Relaxed surfaces of InNClH (Pm)

Miller indices refer to the conventional cell with roughly a = 5.9 Å, b = 3.5 Å, c = 18.1 Å, beta = 96.2°. A slab's termination, or an adsorbate's site, needn't be the most stable one. Unless it was free, the lattice is the bulk crystal's, which may come from another functional.

A (001) slab (6 Cl, 6 H, 6 In and 6 N atoms), relaxed in r2SCAN+rVV10 with the first 8 atoms held:
24
Lattice="3.4965 0 0 0 6.0297 0 0 0 28.9823" pbc="T T F"
Cl 1.748 1.51 12.584
H 1.748 4.408 12.737
N 1.748 4.669 13.723
In 0 5.894 14.083
In 1.748 2.879 14.898
N 0 1.654 15.258
H 0 1.393 16.244
Cl 0 4.525 16.397
Cl 0 0.563 7.047
Cl 1.748 3.584 7.044
In 1.748 1.576 8.813
In 0 4.587 8.804
N 0 2.578 9.609
N 1.748 5.587 9.618
H 0 2.553 10.628
H 1.748 5.636 10.636
H 0 2.619 18.345
H 1.748 5.568 18.354
N 0 2.571 19.363
N 1.748 5.592 19.372
In 1.748 1.571 20.178
In 0 4.59 20.168
Cl 0 0.568 21.939
Cl 1.748 3.577 21.933

A (001) slab (12 Cl, 12 H, 12 In and 12 N atoms), relaxed in r2SCAN+rVV10 with the first 28 atoms held:
48
Lattice="3.4965 0 0 0 6.0297 0 0 0 46.6241" pbc="T T F"
N 1.748 4.669 13.723
In 0 5.894 14.083
In 1.748 2.879 14.898
N 0 1.654 15.258
H 0 1.393 16.244
Cl 0 4.525 16.397
H 0 2.637 18.25
H 1.748 5.564 18.263
N 0 2.578 19.263
N 1.748 5.597 19.277
In 1.748 1.577 20.059
In 0 4.596 20.064
Cl 0 0.576 21.812
Cl 1.748 3.579 21.81
Cl 1.748 1.577 24.812
Cl 0 4.579 24.812
In 0 2.578 26.564
In 1.748 5.597 26.559
N 0 0.568 27.346
N 1.748 3.579 27.361
H 0 0.534 28.36
H 1.748 3.639 28.374
Cl 1.748 5.525 30.226
H 1.748 2.393 30.379
N 1.748 2.654 31.365
In 0 3.879 31.725
In 1.748 0.864 32.539
N 0 5.669 32.9
Cl 0 0.555 7.044
Cl 1.748 3.576 7.038
In 1.748 1.569 8.807
In 0 4.58 8.799
N 0 2.571 9.602
N 1.748 5.579 9.612
H 0 2.547 10.62
H 1.748 5.628 10.63
Cl 1.748 1.51 12.56
H 1.748 4.413 12.731
H 0 5.412 33.891
Cl 0 2.509 34.063
H 0 0.592 35.994
H 1.748 3.541 36.003
N 0 0.543 37.012
N 1.748 3.565 37.022
In 0 2.563 37.816
In 1.748 5.574 37.825
Cl 1.748 1.549 39.58
Cl 0 4.57 39.585
